Relaxed crystal structures

NbS2I2 (P-1), relaxed in r2SCAN+rVV10:
{"group": "P-1", "cell": {"a": 6.839, "b": 6.856, "c": 7.877, "alpha": 88.89, "beta": 64.26, "gamma": 62.77}, "sites": [["Nb", "2i", 0.123, 0.1204, 0.4988], ["S", "2i", 0.1539, 0.9491, 0.2052], ["S", "2i", 0.18, 0.7752, 0.6256], ["I", "2i", 0.2718, 0.4198, 0.2606], ["I", "2i", 0.3305, 0.1871, 0.7407]]}

TaS2Cl2 (P-1), relaxed in r2SCAN+rVV10:
{"group": "P-1", "cell": {"a": 6.358, "b": 6.355, "c": 7.058, "alpha": 90.28, "beta": 68.18, "gamma": 58.73}, "sites": [["Ta", "2i", 0.1288, 0.1273, 0.4998], ["S", "2i", 0.1566, 0.9291, 0.179], ["S", "2i", 0.2131, 0.7488, 0.6394], ["Cl", "2i", 0.2277, 0.4157, 0.2745], ["Cl", "2i", 0.3539, 0.1697, 0.7254]]}

TaS2Br2 (P-1), relaxed in r2SCAN+rVV10:
{"group": "P-1", "cell": {"a": 6.542, "b": 6.549, "c": 7.274, "alpha": 90.3, "beta": 67.77, "gamma": 60.37}, "sites": [["Ta", "2i", 0.1261, 0.1238, 0.4992], ["S", "2i", 0.1466, 0.938, 0.1881], ["S", "2i", 0.2038, 0.759, 0.6333], ["Br", "2i", 0.2402, 0.4165, 0.2663], ["Br", "2i", 0.3495, 0.1771, 0.7338]]}

TaS2I2 (P-1), relaxed in r2SCAN+rVV10:
{"group": "P-1", "cell": {"a": 6.813, "b": 6.83, "c": 7.89, "alpha": 89.06, "beta": 64.37, "gamma": 62.89}, "sites": [["Ta", "2i", 0.1226, 0.12, 0.4989], ["S", "2i", 0.1553, 0.9474, 0.2054], ["S", "2i", 0.181, 0.7745, 0.6252], ["I", "2i", 0.2692, 0.4191, 0.2619], ["I", "2i", 0.3309, 0.1851, 0.7393]]}

TaSe2Br2 (P-1), relaxed in r2SCAN+rVV10:
{"group": "P-1", "cell": {"a": 6.708, "b": 6.713, "c": 7.435, "alpha": 90.07, "beta": 68.11, "gamma": 59.39}, "sites": [["Ta", "2i", 0.1253, 0.1233, 0.4996], ["Se", "2i", 0.1711, 0.9177, 0.1727], ["Se", "2i", 0.2217, 0.7412, 0.6343], ["Br", "2i", 0.228, 0.4157, 0.2727], ["Br", "2i", 0.3518, 0.169, 0.7271]]}

TaTe2I2 (P-1), relaxed in r2SCAN+rVV10:
{"group": "P-1", "cell": {"a": 7.276, "b": 7.281, "c": 7.998, "alpha": 89.7, "beta": 68.69, "gamma": 59.9}, "sites": [["Ta", "2i", 0.1214, 0.1192, 0.4995], ["Te", "2i", 0.183, 0.9056, 0.1691], ["Te", "2i", 0.2298, 0.7345, 0.6308], ["I", "2i", 0.2222, 0.4163, 0.2747], ["I", "2i", 0.3531, 0.1647, 0.7251]]}
